Relaxed structures: Im-3m Na(110) on P4/mcc NbTe4(100)

11 cells of Na(110) on 3 of NbTe4(100), with [1-13] along [001]; the film is strained by +0.1% and −0.6% in the plane and +0.5% along its normal. The learned potential PET-MAD placed the film on the substrate, for up to three pairs of terminations. DFT then relaxed up to 6 Å on each side of the interface, with the rest of the substrate held and the rest of the film rigid, and the same atoms of each slab alone.

The interface (Na44Nb12Te48), relaxed in r2SCAN+rVV10:
104
Lattice="0 6.8945 0 -19.6489 0 0 0 0 35.84" pbc="T T F"
Te -19.015 3.455 6.989
Te -12.465 3.455 6.989
Te -5.915 3.455 6.989
Te -13.739 6.892 6.989
Te -7.19 6.892 6.989
Te -0.64 6.892 6.989
Te -17.587 -0.001 8.072
Te -11.037 -0.001 8.072
Te -4.488 -0.001 8.072
Te -15.165 3.453 8.07
Te -8.615 3.453 8.07
Te -2.065 3.453 8.07
Nb -13.1 1.731 9.199
Nb -6.55 1.731 9.199
Nb -0.001 1.731 9.199
Nb -13.101 5.178 9.202
Nb -6.551 5.178 9.202
Nb -0.001 5.178 9.202
Te -15.247 0.003 10.068
Te -8.698 0.003 10.068
Te -2.148 0.003 10.068
Te -17.501 3.452 10.064
Te -10.951 3.452 10.064
Te -4.401 3.452 10.064
Te -18.619 0.003 11.308
Te -12.069 0.003 11.308
Te -5.519 0.003 11.308
Te -14.132 3.447 11.308
Te -7.583 3.447 11.308
Te -1.033 3.447 11.308
Te -13.978 0.008 13.514
Te -12.234 3.45 13.52
Te -5.607 3.469 13.533
Te -0.945 6.871 13.534
Te -7.35 0.023 13.604
Te -18.848 3.424 13.604
Te -11.003 0.014 14.711
Te -15.187 3.441 14.716
Te -8.686 3.47 14.681
Te -17.515 6.868 14.679
Te -4.563 0.017 14.791
Te -1.989 3.431 14.794
Nb -13.104 1.707 15.713
Nb -13.101 5.2 15.7
Nb -19.647 1.489 15.761
Nb -6.553 1.958 15.764
Nb -6.559 4.99 15.763
Nb -19.639 5.348 15.765
Te -8.657 0.022 16.52
Te -17.535 3.41 16.515
Te -10.961 3.483 16.516
Te -15.257 6.862 16.525
Te -4.324 3.499 16.644
Te -2.227 6.847 16.641
Te -5.835 0.034 17.92
Te -0.705 3.409 17.923
Te -12.305 0.004 18.036
Te -13.902 3.481 18.035
Te -18.802 0.013 18.149
Te -7.402 3.445 18.151
Na -16.225 1.644 18.834
Na -9.917 1.774 18.779
Na -3.279 1.739 18.932
Na -16.549 5.057 18.928
Na -9.741 5.238 18.925
Na -1.481 5.691 19.679
Na -5.146 4.669 19.757
Na -6.958 1.304 20.337
Na -19.25 2.124 20.344
Na -13.007 1.807 20.397
Na -13.225 5.26 20.392
Na -10.357 6.689 22.681
Na -17.381 0.649 22.844
Na -8.674 2.927 22.845
Na -15.753 3.817 22.75
Na -3.254 5.22 22.948
Na -1.545 1.398 23.042
Na -4.955 2.152 23.012
Na -19.331 4.594 22.969
Na -6.806 5.89 23.04
Na -12.074 3.486 23.228
Na -13.974 0.188 23.264
Na -4.146 0.221 25.988
Na -7.719 0.847 25.988
Na -11.291 1.474 25.988
Na -14.864 2.101 25.988
Na -18.436 2.728 25.988
Na -2.36 3.354 25.988
Na -5.932 3.981 25.988
Na -9.505 4.608 25.988
Na -13.078 5.235 25.988
Na -16.65 5.862 25.988
Na -0.574 6.488 25.988
Na -13.97 0.225 28.958
Na -17.543 0.851 28.958
Na -1.467 1.478 28.958
Na -5.039 2.105 28.958
Na -8.612 2.732 28.958
Na -12.184 3.358 28.958
Na -15.757 3.985 28.958
Na -19.329 4.612 28.958
Na -3.253 5.239 28.958
Na -6.825 5.866 28.958
Na -10.398 6.492 28.958

The strained slab of Im-3m Na(110) alone (Na44), relaxed in r2SCAN+rVV10:
44
Lattice="0 6.8945 0 -19.6489 0 0 0 0 22.4" pbc="T T F"
Na -4.261 0.16 6.816
Na -7.83 0.814 6.833
Na -11.419 1.447 6.814
Na -15 2.083 6.845
Na -18.588 2.7 6.81
Na -2.512 3.313 6.798
Na -6.018 3.911 6.833
Na -9.588 4.566 6.815
Na -13.173 5.188 6.824
Na -16.751 5.825 6.829
Na -0.692 6.434 6.814
Na -14.048 0.203 9.684
Na -17.634 0.84 9.685
Na -1.56 1.452 9.669
Na -5.131 2.057 9.705
Na -8.699 2.707 9.697
Na -12.259 3.335 9.703
Na -15.836 3.977 9.71
Na -19.398 4.591 9.691
Na -3.329 5.191 9.691
Na -6.89 5.822 9.687
Na -10.474 6.467 9.685
Na -4.159 0.228 12.683
Na -7.732 0.854 12.683
Na -11.304 1.481 12.683
Na -14.877 2.108 12.683
Na -18.449 2.735 12.683
Na -2.373 3.361 12.683
Na -5.945 3.988 12.683
Na -9.518 4.615 12.683
Na -13.09 5.242 12.683
Na -16.663 5.868 12.683
Na -0.587 6.495 12.683
Na -13.983 0.232 15.653
Na -17.556 0.858 15.653
Na -1.48 1.485 15.653
Na -5.052 2.112 15.653
Na -8.624 2.739 15.653
Na -12.197 3.365 15.653
Na -15.77 3.992 15.653
Na -19.342 4.619 15.653
Na -3.266 5.246 15.653
Na -6.838 5.872 15.653
Na -10.411 6.499 15.653
